Relaxed structures: I-42d CuBS2(103) on F-43m InSb(100)

3 cells of CuBS2(103) on 6 of InSb(100), with [3-1-1] along [01-1]; the film is strained by +2.3% and −3.9% in the plane and +1.1% along its normal. The learned potential PET-MAD placed the film on the substrate, for up to three pairs of terminations. DFT then relaxed up to 6 Å on each side of the interface, with the rest of the substrate held and the rest of the film rigid, and the same atoms of each slab alone.

The interface (42 B, 42 Cu, 42 In, 84 S and 42 Sb atoms), relaxed in r2SCAN+rVV10:
252
Lattice="0 9.2313 0 -13.847 -4.6157 0 0 0 53.76" pbc="T T F"
In -11.52 -2.329 6.894
Sb -8.83 -2.308 6.871
Sb -13.446 2.307 6.871
Sb -9.595 2.306 6.869
In -6.904 2.287 6.894
Sb -4.215 2.307 6.871
Sb -0.364 2.307 6.869
Sb -4.979 6.922 6.869
In -2.288 6.902 6.894
In -13.845 -0.002 8.564
In -9.226 -0.002 8.566
In -4.613 -0.002 8.564
In -13.842 4.614 8.566
In -9.229 4.613 8.564
In -4.61 4.614 8.566
Sb -11.535 -0.013 10.22
Sb -6.919 0.013 10.223
Sb -2.304 -0.013 10.22
Sb -11.534 4.629 10.223
Sb -6.92 4.602 10.22
Sb -2.303 4.629 10.223
In -11.539 -2.308 11.836
In -6.923 -2.308 11.836
In -11.539 2.308 11.836
In -6.923 2.308 11.836
In -2.308 2.308 11.836
In -2.308 6.923 11.836
Sb -9.231 -2.308 13.468
Sb -9.231 2.308 13.468
Sb -4.616 2.308 13.468
Sb 0 2.308 13.468
Sb -4.616 6.923 13.468
Sb 0 6.923 13.468
In -9.231 0 15.1
In -4.616 0 15.1
In 0 0 15.1
In -9.231 4.616 15.1
In -4.616 4.616 15.1
In 0 4.616 15.1
Sb -11.539 0 16.732
Sb -6.923 0 16.732
Sb -2.308 0 16.732
Sb -11.539 4.616 16.732
Sb -6.923 4.616 16.732
Sb -2.308 4.616 16.732
In -11.539 -2.308 18.363
In -6.923 -2.308 18.363
In -11.539 2.308 18.363
In -6.923 2.308 18.363
In -2.308 2.308 18.363
In -2.308 6.923 18.363
Sb -9.231 -2.308 19.995
Sb -9.231 2.308 19.995
Sb -4.616 2.308 19.995
Sb 0 2.308 19.995
Sb -4.616 6.923 19.995
Sb 0 6.923 19.995
In -9.231 0 21.627
In -4.616 0 21.627
In 0 0 21.627
In -9.231 4.616 21.627
In -4.616 4.616 21.627
In 0 4.616 21.627
Sb -2.321 -0.103 23.246
Sb -6.921 -0.014 23.24
Sb -2.283 4.681 23.233
Sb -6.934 4.763 23.23
Sb -11.55 -0.003 23.27
Sb -11.531 4.563 23.319
In -2.262 2.301 24.713
In -6.939 2.385 24.705
In -11.574 -2.323 24.933
In -7.027 -2.236 25.014
In -11.324 2.25 25.01
In -2.065 6.884 25.022
Sb -4.593 2.955 26.244
Sb -0.195 1.517 26.465
Sb -4.574 6.959 26.521
Sb -8.952 2.032 26.619
Sb -9.396 -1.747 26.727
Sb -13.636 2.316 26.816
In -13.543 -0.443 27.208
In -4.677 0.414 27.208
In -8.695 4.73 27.277
Cu -4.255 4.88 27.839
Cu -1.359 2.555 28.56
Cu -10.425 -3.151 28.714
S -11.94 -1.575 29.133
S -7.102 5.711 29.135
S -2.529 4.372 29.155
Cu -5.191 6.928 29.167
Cu -0.812 5.868 29.254
S -10.563 1.688 29.441
Cu -9.988 -0.513 29.509
S -5.803 0.007 29.544
S -1.451 8.051 29.516
S -4.955 2.941 30.285
S -9.665 4.564 30.338
S -0.419 1.544 30.405
B -9.55 2.682 30.5
B -4.796 1.136 30.57
B -0.308 8.93 30.554
B -8.088 5.719 30.705
B -12.82 -1.774 30.784
B -3.502 4.208 30.785
S -8.917 -1.677 31.136
S -4.325 5.997 31.136
S -13.607 -0.014 31.158
Cu -7.301 -0.128 31.268
Cu -11.866 1.436 31.273
Cu -2.682 7.502 31.314
S -8.32 1.932 31.713
S -12.955 3.48 31.733
S -3.65 0.348 31.804
Cu -6.366 3.002 32.013
Cu -1.791 1.532 32.145
Cu -11.06 4.614 32.085
S -11.751 -2.451 32.242
S -2.506 3.653 32.311
S -7.116 5.141 32.265
B -10.162 -1.46 32.661
B -0.952 4.714 32.693
B -5.557 6.192 32.654
S -6.082 -1.148 32.972
S -10.688 0.412 32.99
S -1.473 6.573 33.011
B -4.709 0.148 33.394
B -9.315 1.704 33.372
B -0.092 7.859 33.385
S -0.85 0.379 33.841
S -5.489 1.903 33.809
S -10.099 3.459 33.807
Cu -13.073 -2.723 34.01
Cu -3.877 3.413 34.038
Cu -8.47 4.961 34.009
S -9.4 -2.238 34.305
S -0.165 3.925 34.319
S -4.783 5.454 34.314
Cu -7.536 -1.089 34.687
Cu -12.152 0.45 34.687
Cu -2.921 6.604 34.687
S -3.637 -0.471 34.837
S -8.253 1.068 34.837
S -12.868 2.606 34.837
B -2.085 0.535 35.312
B -6.7 2.074 35.312
B -11.316 3.612 35.312
S -11.808 -3.74 35.613
S -2.577 2.414 35.613
S -7.192 3.953 35.613
B -10.453 -2.423 35.953
B -1.222 3.731 35.953
B -5.838 5.27 35.953
S -11.223 -0.68 36.418
S -1.992 5.475 36.418
S -6.608 7.013 36.418
Cu -4.973 -0.723 36.601
Cu -9.589 0.816 36.601
Cu -0.358 6.97 36.601
S -1.302 -0.226 36.93
S -5.917 1.313 36.93
S -10.533 2.851 36.93
Cu -13.279 -3.684 37.285
Cu -4.048 2.47 37.285
Cu -8.664 4.009 37.285
S -9.38 -3.066 37.435
S -0.149 3.088 37.435
S -4.764 4.627 37.435
B -7.828 -2.06 37.91
B -12.443 -0.521 37.91
B -3.212 5.633 37.91
S -8.32 -0.181 38.212
S -12.935 1.357 38.212
S -3.704 7.511 38.212
B -2.349 -0.402 38.552
B -6.965 1.136 38.552
B -11.581 2.675 38.552
S -3.119 1.341 39.016
S -7.735 2.879 39.016
S -12.351 4.418 39.016
Cu -10.716 -3.318 39.199
Cu -1.485 2.836 39.199
Cu -6.101 4.375 39.199
S -11.66 -1.282 39.529
S -2.429 4.872 39.529
S -7.045 6.41 39.529
Cu -5.175 -1.663 39.884
Cu -9.791 -0.125 39.884
Cu -0.56 6.029 39.884
S -5.892 0.493 40.034
S -10.508 2.032 40.034
S -1.276 8.186 40.034
B -4.34 1.499 40.509
B -8.955 3.038 40.509
B -13.571 4.576 40.509
S -0.216 1.839 40.81
S -4.832 3.378 40.81
S -9.447 4.916 40.81
B -12.708 -1.459 41.15
B -3.477 4.695 41.15
B -8.092 6.234 41.15
S -8.856 -1.248 41.585
S -13.471 0.29 41.585
S -4.24 6.445 41.585
Cu -7.221 0.244 41.791
Cu -11.836 1.782 41.791
Cu -2.605 7.936 41.791
S -3.563 0.717 42.122
S -8.178 2.255 42.122
S -12.794 3.794 42.122
Cu -1.704 1.887 42.518
Cu -6.319 3.425 42.518
Cu -10.935 4.964 42.518
S -11.625 -2.09 42.629
S -2.394 4.064 42.629
S -7.01 5.603 42.629
B -10.062 -1.084 43.065
B -0.831 5.071 43.065
B -5.447 6.609 43.065
S -6.011 -0.752 43.423
S -10.627 0.787 43.423
S -1.395 6.941 43.423
B -4.625 0.491 43.739
B -9.241 2.029 43.739
B -0.01 8.183 43.739
S -0.656 0.808 44.211
S -5.272 2.347 44.211
S -9.888 3.885 44.211
Cu -12.869 -2.307 44.49
Cu -3.638 3.848 44.49
Cu -8.254 5.386 44.49
S -9.334 -1.823 44.673
S -0.103 4.332 44.673
S -4.718 5.87 44.673
Cu -7.372 -0.715 45.239
Cu -11.988 0.824 45.239
B -2.154 1.178 45.156
B -6.77 2.717 45.156
B -11.386 4.255 45.156
Cu -2.756 6.978 45.239
S -3.541 -0.04 45.251
S -8.156 1.498 45.251
S -12.772 3.037 45.251
B -10.754 -1.847 45.908
B -1.523 4.307 45.908
B -6.139 5.845 45.908
S -11.698 -3.451 46.182
S -2.467 2.704 46.182
S -7.083 4.242 46.182
S -6.598 -2.034 46.908
S -11.214 -0.495 46.908
S -1.983 5.659 46.908

The strained slab of I-42d CuBS2(103) alone (42 B, 42 Cu and 84 S atoms), relaxed in r2SCAN+rVV10:
168
Lattice="0 9.2313 0 -13.847 -4.6157 0 0 0 32" pbc="T T F"
S -12.019 -1.685 7.045
S -2.788 4.47 7.045
S -7.404 6.009 7.045
Cu -10.882 -3.483 7.285
Cu -1.651 2.671 7.286
Cu -6.267 4.21 7.285
S -5.848 0.163 7.371
S -10.464 1.702 7.371
S -1.232 7.856 7.371
Cu -10.287 -0.472 7.784
Cu -1.056 5.682 7.784
Cu -5.671 7.22 7.784
B -4.856 1.084 8.517
S -0.386 1.41 8.455
B -9.471 2.622 8.516
S -5.002 2.948 8.455
S -9.618 4.487 8.455
B -0.24 8.777 8.517
B -12.778 -1.865 8.758
B -3.546 4.289 8.759
B -8.162 5.828 8.759
S -8.954 -1.62 9.214
Cu -7.175 -0.168 9.219
S -13.57 -0.081 9.214
Cu -11.79 1.37 9.219
S -4.338 6.073 9.214
Cu -2.559 7.525 9.219
S -3.688 0.327 9.77
S -8.304 1.866 9.77
S -12.92 3.404 9.77
Cu -1.847 1.533 10.145
Cu -6.462 3.072 10.145
Cu -11.078 4.611 10.145
S -11.757 -2.475 10.296
S -2.526 3.68 10.297
S -7.142 5.218 10.296
B -10.18 -1.466 10.729
B -0.948 4.688 10.729
B -5.564 6.227 10.729
S -6.095 -1.13 11.035
S -10.71 0.408 11.035
S -1.479 6.563 11.035
B -4.712 0.15 11.414
B -9.328 1.688 11.414
B -0.096 7.843 11.414
S -0.874 0.369 11.852
S -5.49 1.908 11.852
S -10.105 3.447 11.852
Cu -13.095 -2.741 12.049
Cu -3.863 3.413 12.049
Cu -8.479 4.952 12.049
S -9.413 -2.245 12.36
S -0.181 3.909 12.36
S -4.797 5.448 12.36
Cu -7.551 -1.097 12.725
Cu -12.166 0.441 12.725
Cu -2.935 6.596 12.725
S -3.651 -0.479 12.874
S -8.267 1.059 12.874
S -12.883 2.598 12.874
B -2.099 0.527 13.349
B -6.715 2.065 13.349
B -11.33 3.604 13.349
S -11.822 -3.749 13.651
S -2.591 2.406 13.651
S -7.207 3.944 13.651
B -10.468 -2.431 13.991
B -1.236 3.723 13.991
B -5.852 5.262 13.991
S -11.238 -0.688 14.455
S -2.006 5.466 14.455
S -6.622 7.005 14.455
Cu -4.987 -0.731 14.638
Cu -9.603 0.808 14.638
Cu -0.372 6.962 14.638
S -1.316 -0.234 14.968
S -5.932 1.305 14.968
S -10.547 2.843 14.968
Cu -13.294 -3.692 15.323
Cu -4.062 2.462 15.323
Cu -8.678 4 15.323
S -9.395 -3.074 15.473
S -0.163 3.08 15.473
S -4.779 4.618 15.473
B -7.842 -2.068 15.948
B -12.458 -0.53 15.948
B -3.226 5.624 15.948
S -8.334 -0.19 16.249
S -12.95 1.349 16.249
S -3.719 7.503 16.249
B -2.364 -0.411 16.59
B -6.979 1.128 16.59
B -11.595 2.666 16.59
S -3.134 1.333 17.054
S -7.749 2.871 17.054
S -12.365 4.41 17.054
Cu -10.731 -3.326 17.237
Cu -1.499 2.828 17.237
Cu -6.115 4.367 17.237
S -11.675 -1.291 17.566
S -2.443 4.864 17.566
S -7.059 6.402 17.566
Cu -5.19 -1.672 17.922
Cu -9.805 -0.133 17.922
Cu -0.574 6.021 17.922
S -5.906 0.485 18.071
S -10.522 2.023 18.071
S -1.29 8.177 18.071
B -4.354 1.49 18.546
B -8.969 3.029 18.546
B -13.585 4.568 18.546
S -0.23 1.831 18.848
S -4.846 3.369 18.848
S -9.461 4.908 18.848
B -12.723 -1.467 19.188
B -3.491 4.687 19.188
B -8.107 6.225 19.188
S -8.87 -1.257 19.623
S -13.486 0.282 19.623
S -4.254 6.436 19.623
Cu -7.235 0.235 19.829
Cu -11.851 1.774 19.829
Cu -2.619 7.928 19.829
S -3.577 0.708 20.159
S -8.193 2.247 20.159
S -12.808 3.786 20.159
Cu -1.718 1.878 20.556
Cu -6.334 3.417 20.556
Cu -10.949 4.955 20.556
S -11.64 -2.098 20.667
S -2.408 4.056 20.667
S -7.024 5.595 20.667
B -10.077 -1.092 21.102
B -0.845 5.062 21.102
B -5.461 6.601 21.102
S -6.025 -0.76 21.46
S -10.641 0.778 21.46
S -1.409 6.932 21.46
B -4.639 0.482 21.777
B -9.255 2.021 21.777
B -0.024 8.175 21.777
S -0.67 0.8 22.249
S -5.286 2.338 22.249
S -9.902 3.877 22.249
Cu -12.884 -2.315 22.527
Cu -3.652 3.839 22.527
Cu -8.268 5.378 22.527
S -9.348 -1.831 22.71
S -0.117 4.323 22.71
S -4.733 5.862 22.71
B -2.169 1.17 23.194
B -6.784 2.709 23.194
B -11.4 4.247 23.194
Cu -7.386 -0.723 23.276
S -3.555 -0.049 23.288
Cu -12.002 0.816 23.276
S -8.171 1.49 23.288
S -12.786 3.028 23.288
Cu -2.771 6.97 23.276
B -10.769 -1.856 23.946
B -1.537 4.298 23.946
B -6.153 5.837 23.946
S -11.713 -3.459 24.22
S -2.481 2.695 24.22
S -7.097 4.234 24.22
S -6.612 -2.042 24.945
S -11.228 -0.504 24.945
S -1.997 5.651 24.945

The interface (42 B, 42 Cu, 42 In, 84 S and 42 Sb atoms), relaxed in r2SCAN+rVV10:
252
Lattice="0 9.2313 0 -13.847 -4.6157 0 0 0 53.76" pbc="T T F"
Sb -8.83 -2.308 6.949
Sb -13.446 2.307 6.949
Sb -9.595 2.306 6.947
Sb -4.215 2.307 6.949
Sb -0.364 2.307 6.947
Sb -4.979 6.922 6.947
In -11.52 -2.329 6.972
In -6.904 2.287 6.972
In -2.288 6.902 6.972
In -13.845 -0.002 8.642
In -9.226 -0.002 8.644
In -4.613 -0.002 8.642
In -13.842 4.614 8.644
In -9.229 4.613 8.642
In -4.61 4.614 8.644
Sb -11.535 -0.013 10.298
Sb -6.919 0.013 10.301
Sb -2.304 -0.013 10.298
Sb -11.534 4.629 10.301
Sb -6.92 4.602 10.298
Sb -2.303 4.629 10.301
In -11.539 -2.308 11.914
In -6.923 -2.308 11.914
In -11.539 2.308 11.914
In -6.923 2.308 11.914
In -2.308 2.308 11.914
In -2.308 6.923 11.914
Sb -9.231 -2.308 13.546
Sb -9.231 2.308 13.546
Sb -4.616 2.308 13.546
Sb 0 2.308 13.546
Sb -4.616 6.923 13.546
Sb 0 6.923 13.546
In -9.231 0 15.178
In -4.616 0 15.178
In 0 0 15.178
In -9.231 4.616 15.178
In -4.616 4.616 15.178
In 0 4.616 15.178
Sb -11.539 0 16.81
Sb -6.923 0 16.81
Sb -2.308 0 16.81
Sb -11.539 4.616 16.81
Sb -6.923 4.616 16.81
Sb -2.308 4.616 16.81
In -11.539 -2.308 18.442
In -6.923 -2.308 18.442
In -11.539 2.308 18.442
In -6.923 2.308 18.442
In -2.308 2.308 18.442
In -2.308 6.923 18.442
Sb -9.231 -2.308 20.073
Sb -9.231 2.308 20.073
Sb -4.616 2.308 20.073
Sb 0 2.308 20.073
Sb -4.616 6.923 20.073
Sb 0 6.923 20.073
In -9.231 0 21.705
In -4.616 0 21.705
In 0 0 21.705
In -9.231 4.616 21.705
In -4.616 4.616 21.705
In 0 4.616 21.705
Sb -2.321 -0.157 23.303
Sb -11.552 0.022 23.3
Sb -6.91 0.079 23.315
Sb -11.517 4.542 23.322
Sb -2.294 4.651 23.314
Sb -6.929 4.771 23.356
In -2.436 2.253 24.786
In -11.567 -2.325 24.888
In -7.045 2.414 24.935
In -11.476 2.264 25.047
In -6.87 -2.132 25.099
In -2.241 6.861 25.14
Sb -0.136 1.505 26.271
Sb -4.658 2.654 26.451
Sb -9.334 -1.573 26.552
Sb -9.196 2.199 26.79
Sb -13.735 2.329 26.781
Sb -4.551 6.843 26.784
In -9.086 4.987 27.104
In -0.016 4.123 27.195
In -4.391 0.265 27.909
S -2.612 3.966 28.808
S -12.186 -2.009 28.945
S -7.187 5.086 28.959
S -10.988 0.676 29.641
S -6.52 -1.037 29.674
S -1.791 6.772 29.702
B -6.273 6.373 29.825
B -10.984 -1.157 29.935
B -1.669 4.922 29.946
B -5.104 0.261 30.175
S -1.3 0.471 30.542
S -5.859 2.011 30.454
Cu -4.102 3.494 30.512
S -10.499 3.575 30.578
Cu -8.764 5.021 30.573
Cu -13.47 -2.663 30.667
B -9.96 1.794 30.696
B -0.787 7.926 30.723
S -9.821 -2.104 31.08
S -5.098 5.6 31.104
S -0.528 4.091 31.186
Cu -7.912 -1.012 31.418
Cu -12.428 0.604 31.397
Cu -3.242 6.818 31.43
S -4.041 -0.327 31.648
S -8.526 1.16 31.603
S -13.185 2.719 31.662
B -6.973 2.27 32.035
B -2.499 0.736 32.06
B -11.666 3.852 32.114
S -2.974 2.61 32.33
S -7.539 4.113 32.345
S -12.215 -3.556 32.368
B -10.802 -2.296 32.74
B -6.152 5.399 32.722
B -1.577 3.878 32.779
S -6.966 -2.078 33.17
S -11.572 -0.535 33.185
S -2.36 5.63 33.2
Cu -9.938 0.998 33.311
Cu -5.375 -0.552 33.396
Cu -0.75 7.163 33.359
S -1.682 -0.028 33.687
S -6.259 1.488 33.692
S -10.88 3.04 33.701
Cu -4.393 2.65 34.044
Cu -8.986 4.175 34.032
Cu -13.654 -3.513 34.061
S -9.743 -2.926 34.214
S -0.513 3.239 34.239
S -5.126 4.781 34.225
B -8.191 -1.898 34.666
B -12.811 -0.348 34.679
B -3.585 5.813 34.685
S -8.691 -0.005 34.976
S -13.307 1.533 34.976
S -4.075 7.688 34.976
B -2.721 -0.226 35.317
B -7.336 1.312 35.317
B -11.952 2.851 35.317
S -3.49 1.517 35.781
S -8.106 3.056 35.781
S -12.722 4.594 35.781
Cu -11.087 -3.142 35.964
Cu -1.856 3.013 35.964
Cu -6.472 4.551 35.964
S -12.031 -1.106 36.293
S -2.8 5.048 36.293
S -7.416 6.587 36.293
Cu -5.546 -1.487 36.649
Cu -10.162 0.051 36.649
Cu -0.931 6.205 36.649
S -6.263 0.669 36.798
S -10.879 2.208 36.798
S -1.647 8.362 36.798
B -0.095 0.136 37.273
B -4.711 1.675 37.273
B -9.326 3.214 37.273
S -0.587 2.015 37.575
S -5.203 3.554 37.575
S -9.818 5.092 37.575
B -8.464 -2.821 37.915
B -13.079 -1.283 37.915
B -3.848 4.871 37.915
S -9.233 -1.078 38.379
S -0.002 5.076 38.379
S -4.618 6.614 38.379
Cu -7.599 0.417 38.562
Cu -12.215 1.956 38.562
Cu -2.983 8.11 38.562
S -3.928 0.914 38.892
S -8.543 2.453 38.892
S -13.159 3.991 38.892
Cu -2.058 2.072 39.247
Cu -6.674 3.61 39.247
Cu -11.29 5.149 39.247
S -12.006 -1.926 39.397
S -2.775 4.228 39.397
S -7.39 5.767 39.397
B -10.454 -0.92 39.872
B -1.222 5.234 39.872
B -5.838 6.773 39.872
S -6.33 -0.58 40.173
S -10.946 0.959 40.173
S -1.714 7.113 40.173
B -4.975 0.738 40.514
B -9.591 2.276 40.514
B -0.36 8.43 40.514
S -1.13 0.942 40.978
S -5.745 2.481 40.978
S -10.361 4.019 40.978
Cu -13.342 -2.178 41.161
Cu -4.111 3.976 41.161
Cu -8.727 5.515 41.161
S -9.671 -1.681 41.49
S -0.439 4.473 41.49
S -5.055 6.012 41.49
Cu -7.804 -0.52 41.847
Cu -12.42 1.019 41.847
Cu -3.188 7.173 41.847
S -3.912 0.096 42.002
S -8.527 1.634 42.002
S -13.143 3.173 42.002
B -2.351 1.114 42.439
B -6.967 2.653 42.439
B -11.582 4.191 42.439
S -12.111 -3.176 42.787
S -2.88 2.978 42.787
S -7.495 4.516 42.787
B -10.726 -1.875 43.114
B -1.495 4.279 43.114
B -6.11 5.817 43.114
S -6.891 -1.661 43.569
S -11.506 -0.122 43.569
S -2.275 6.032 43.569
Cu -5.224 -0.18 43.815
Cu -9.84 1.359 43.815
Cu -0.609 7.513 43.815
S -1.587 0.347 44.057
S -6.202 1.885 44.057
S -10.818 3.424 44.057
Cu -13.507 -3.192 44.591
S -9.682 -2.518 44.613
Cu -4.275 2.962 44.591
S -0.451 3.636 44.613
Cu -8.891 4.501 44.591
S -5.066 5.175 44.613
B -8.091 -1.543 45.096
B -12.707 -0.005 45.096
B -3.475 6.149 45.096
B -2.942 0.402 45.345
B -7.557 1.94 45.345
B -12.173 3.479 45.345
S -3.949 -1.134 45.45
S -8.565 0.405 45.45
S -13.181 1.943 45.45
Cu -11.411 -2.571 46.052
Cu -2.18 3.583 46.052
Cu -6.795 5.121 46.052
S -3.399 1.76 46.392
S -8.014 3.299 46.392
S -12.63 4.837 46.392
Cu -5.677 -1.391 46.647
Cu -10.293 0.147 46.647
Cu -1.062 6.301 46.647
S -7.629 -2.182 46.822
S -12.244 -0.643 46.822
S -3.013 5.511 46.822

The strained slab of I-42d CuBS2(103) alone (42 B, 42 Cu and 84 S atoms), relaxed in r2SCAN+rVV10:
168
Lattice="0 9.2313 0 -13.847 -4.6157 0 0 0 32" pbc="T T F"
S -12.055 -2.145 6.995
S -2.824 4.01 6.995
S -7.44 5.547 6.995
S -6.39 -0.919 7.81
S -11.006 0.62 7.81
S -1.775 6.774 7.81
B -10.985 -1.274 8.048
B -1.754 4.881 8.048
B -6.37 6.419 8.048
Cu -13.359 -2.667 8.752
S -1.269 0.484 8.757
S -5.885 2.022 8.756
Cu -4.126 3.485 8.752
S -10.501 3.561 8.757
Cu -8.743 5.024 8.752
B -5.402 0.223 8.874
B -10.017 1.762 8.874
B -0.786 7.916 8.873
S -9.79 -2.092 9.286
S -0.558 4.062 9.286
S -5.174 5.6 9.286
Cu -7.857 -0.945 9.553
Cu -12.472 0.593 9.553
Cu -3.241 6.747 9.553
S -3.963 -0.367 9.829
S -8.579 1.171 9.829
S -13.195 2.71 9.829
B -2.439 0.771 10.28
B -7.054 2.309 10.28
B -11.67 3.848 10.28
S -12.204 -3.552 10.54
S -2.973 2.602 10.54
S -7.588 4.141 10.54
B -10.792 -2.283 10.914
B -1.561 3.872 10.914
B -6.177 5.41 10.914
S -6.986 -2.07 11.353
S -11.602 -0.532 11.353
S -2.37 5.623 11.353
Cu -5.368 -0.542 11.534
Cu -9.984 0.996 11.534
Cu -0.752 7.151 11.534
S -1.669 -0.034 11.89
S -6.285 1.504 11.89
S -10.901 3.043 11.89
Cu -13.638 -3.501 12.237
Cu -4.407 2.653 12.237
Cu -9.023 4.191 12.237
S -9.759 -2.91 12.409
S -0.528 3.244 12.409
S -5.144 4.782 12.409
B -8.21 -1.888 12.854
B -12.826 -0.35 12.854
B -3.595 5.805 12.854
S -8.71 -0.007 13.161
S -13.326 1.532 13.161
S -4.095 7.686 13.161
B -2.74 -0.228 13.501
B -7.356 1.311 13.501
B -11.971 2.849 13.501
S -3.51 1.515 13.965
S -8.126 3.054 13.965
S -12.741 4.592 13.965
Cu -11.107 -3.144 14.148
Cu -1.875 3.011 14.148
Cu -6.491 4.549 14.148
S -12.051 -1.108 14.477
S -2.82 5.046 14.477
S -7.435 6.585 14.477
Cu -5.566 -1.489 14.833
Cu -10.182 0.049 14.833
Cu -0.95 6.204 14.833
S -6.282 0.667 14.982
S -10.898 2.206 14.982
S -1.667 8.36 14.982
B -0.114 0.135 15.457
B -4.73 1.673 15.457
B -9.346 3.212 15.457
S -0.607 2.014 15.759
S -5.222 3.552 15.759
S -9.838 5.091 15.759
B -8.483 -2.823 16.099
B -13.099 -1.285 16.099
B -3.867 4.87 16.099
S -9.253 -1.08 16.563
S -0.022 5.074 16.563
S -4.637 6.613 16.563
Cu -7.619 0.416 16.746
Cu -12.234 1.954 16.746
Cu -3.003 8.108 16.746
S -3.947 0.913 17.076
S -8.563 2.451 17.076
S -13.178 3.99 17.076
Cu -2.078 2.07 17.431
Cu -6.693 3.608 17.431
Cu -11.309 5.147 17.431
S -12.025 -1.928 17.581
S -2.794 4.226 17.581
S -7.41 5.765 17.581
B -10.473 -0.922 18.056
B -1.242 5.232 18.056
B -5.857 6.771 18.056
S -6.349 -0.582 18.357
S -10.965 0.957 18.357
S -1.734 7.111 18.357
B -4.995 0.736 18.698
B -9.611 2.274 18.698
B -0.379 8.429 18.698
S -1.149 0.941 19.162
S -5.765 2.479 19.162
S -10.38 4.018 19.162
Cu -13.362 -2.18 19.345
Cu -4.13 3.975 19.345
Cu -8.746 5.513 19.345
S -9.69 -1.683 19.674
S -0.459 4.472 19.674
S -5.074 6.01 19.674
Cu -7.824 -0.521 20.032
Cu -12.439 1.017 20.032
Cu -3.208 7.171 20.032
S -3.931 0.094 20.186
S -8.547 1.632 20.186
S -13.162 3.171 20.186
B -2.37 1.113 20.623
B -6.986 2.651 20.623
B -11.602 4.19 20.623
S -12.131 -3.178 20.971
S -2.899 2.976 20.971
S -7.515 4.515 20.971
B -10.745 -1.877 21.298
B -1.514 4.277 21.298
B -6.13 5.816 21.298
S -6.91 -1.663 21.753
S -11.525 -0.124 21.753
S -2.294 6.03 21.753
Cu -5.244 -0.181 21.999
Cu -9.86 1.357 21.999
Cu -0.628 7.512 21.999
S -1.606 0.345 22.241
S -6.222 1.883 22.241
S -10.838 3.422 22.241
Cu -13.526 -3.194 22.775
S -9.701 -2.519 22.797
Cu -4.295 2.96 22.775
S -0.47 3.635 22.797
Cu -8.91 4.499 22.775
S -5.086 5.173 22.797
B -8.11 -1.545 23.281
B -12.726 -0.007 23.281
B -3.495 6.147 23.281
B -2.961 0.4 23.529
B -7.577 1.938 23.529
B -12.192 3.477 23.529
S -3.969 -1.136 23.634
S -8.584 0.403 23.634
S -13.2 1.942 23.634
Cu -11.43 -2.573 24.236
Cu -2.199 3.581 24.236
Cu -6.815 5.12 24.236
S -3.418 1.758 24.576
S -8.034 3.297 24.576
S -12.649 4.836 24.576
Cu -5.697 -1.393 24.831
Cu -10.312 0.146 24.831
Cu -1.081 6.3 24.831
S -7.648 -2.183 25.006
S -12.264 -0.645 25.006
S -3.032 5.509 25.006
